Relaxed structures: Al0.0625Ga0.9375As/In0.3125Ga0.6875P on In0.4375Ga0.5625P(001)

Each layer is strained to the substrate's lattice, and an alloy is one quasirandom cell.

Bulk Al0.0625Ga0.9375As, strained in its (001) plane (Al0.0625Ga0.9375As), relaxed in r2SCAN+rVV10:
{"group": "P-4m2", "cell": {"a": 7.965, "c": 11.337}, "sites": [["Al", "1a", 0, 0, 0], ["As", "4j", 0, 0.2498, 0.875], ["As", "4j", 0, 0.25, 0.375], ["As", "4k", 0.25, 0.5, 0.125], ["As", "4k", 0.2501, 0.5, 0.6249], ["Ga", "1b", 0.5, 0.5, 0], ["Ga", "1c", 0.5, 0.5, 0.5], ["Ga", "1d", 0, 0, 0.5], ["Ga", "2g", 0, 0.5, 0.5], ["Ga", "2g", 0, 0.5, 0.9998], ["Ga", "8l", 0.25, 0.2502, 0.7499]]}

Bulk In0.3125Ga0.6875P, strained in its (001) plane (11 Ga, 5 In and 16 P atoms), relaxed in r2SCAN+rVV10:
32
Lattice="7.9649 0 0 0 7.9649 0 0 0 11.0556" pbc="T T T"
In 0.006 4.018 0.691
Ga 3.982 4.024 0.691
In 0.008 7.925 0.69
In 3.977 7.934 0.689
P 5.879 4.095 2.095
P 2.086 3.982 2.162
P 5.975 7.858 2.187
P 1.993 0.004 2.252
Ga 2.011 2.008 3.548
In 5.96 2.015 3.532
Ga 2.009 5.958 3.531
Ga 5.957 5.955 3.529
P 7.951 5.955 4.841
P 0.092 2.001 4.947
P 3.996 5.971 4.864
P 3.893 1.992 4.972
Ga 0 4.011 6.217
Ga 3.982 4.015 6.218
Ga 0 7.928 6.218
Ga 3.981 7.93 6.22
P 5.971 3.981 7.547
P 1.992 4.086 7.492
P 2.003 7.859 7.517
P 5.957 0 7.571
In 2.011 2.006 8.91
Ga 5.952 2.009 8.911
Ga 2.007 5.956 8.895
Ga 5.956 5.956 8.896
P 0.011 5.971 10.161
P 7.865 1.989 10.274
P 3.967 5.884 10.252
P 4.078 2.091 10.367

A superlattice of the two layers (2 Al, 24 As, 37 Ga, 9 In and 24 P atoms), relaxed in r2SCAN:
96
Lattice="7.9649 0 0 0 7.9649 0 0 0 33.5889" pbc="T T T"
Ga 0.03 3.996 0.747
Al 0.027 7.949 0.698
Ga 3.959 3.997 0.762
Ga 3.958 7.95 0.756
As 5.989 0 2.113
As 5.98 3.982 2.134
As 1.99 4.002 2.189
As 1.976 7.943 2.166
Ga 5.977 1.986 3.542
Ga 5.977 5.977 3.542
Ga 1.99 1.986 3.558
Ga 1.99 5.978 3.597
As 3.987 1.988 4.961
As 7.961 1.989 4.966
As 3.997 5.975 4.974
As 7.953 5.975 4.978
Ga 3.987 0.002 6.38
Ga 7.96 0.002 6.38
Ga 3.987 3.979 6.378
Ga 7.96 3.979 6.378
As 1.99 0 7.785
As 5.975 0.001 7.792
As 1.989 3.982 7.787
As 5.975 3.981 7.794
Ga 1.987 1.99 9.199
Ga 5.976 1.99 9.2
Ga 1.987 5.975 9.201
Ga 5.976 5.975 9.202
As 3.983 1.989 10.599
As 7.961 1.978 10.619
As 3.982 5.976 10.604
As 7.963 5.986 10.625
Ga 3.983 0.003 12.014
Ga 3.984 3.979 12.002
Ga 7.959 3.979 12.01
Al 7.958 0.003 12.059
As 2.012 0.011 13.442
As 1.995 3.972 13.401
As 5.965 3.98 13.421
As 5.946 0.003 13.463
Ga 2.012 5.954 14.808
Ga 2.015 2.012 14.853
Ga 5.942 2.011 14.865
Ga 5.942 5.954 14.857
As 0.002 1.993 16.208
As 0.019 5.971 16.17
As 3.972 2.091 16.316
As 3.95 5.881 16.276
In 0.027 4 17.822
Ga 3.949 4.006 17.837
In 0.034 7.946 17.818
In 3.949 7.95 17.821
P 5.878 4.076 19.198
P 2.078 3.981 19.316
P 5.975 7.87 19.283
P 1.991 0.005 19.403
Ga 5.956 5.956 20.619
Ga 2.008 2.007 20.688
In 5.959 2.01 20.65
Ga 2.006 5.96 20.669
P 4.005 5.971 21.973
P 7.94 5.955 21.951
P 0.086 2.001 22.068
P 3.897 1.991 22.091
Ga 3.986 4.016 23.326
Ga 7.961 4.013 23.324
Ga 3.985 7.928 23.327
Ga 7.961 7.926 23.325
P 1.992 4.087 24.591
P 2.003 7.858 24.614
P 5.957 0 24.674
P 5.972 3.983 24.651
In 2.011 2.005 26.005
Ga 5.956 2.009 26.005
Ga 2.007 5.957 25.989
Ga 5.959 5.958 25.991
P 0.012 5.972 27.25
P 3.971 5.886 27.334
P 7.864 1.988 27.369
P 4.082 2.09 27.454
In 0.006 4.021 28.832
Ga 3.989 4.028 28.817
In 0.007 7.921 28.834
In 3.986 7.931 28.825
P 5.877 4.105 30.23
P 2.097 3.988 30.275
P 5.975 7.846 30.334
P 2.001 0.003 30.376
Ga 2.023 2.017 31.648
In 5.959 2.02 31.647
Ga 2.019 5.955 31.645
Ga 5.953 5.948 31.686
P 0.107 2.015 33.036
P 0.015 5.946 32.967
P 3.974 5.968 33.014
P 3.89 1.996 33.081
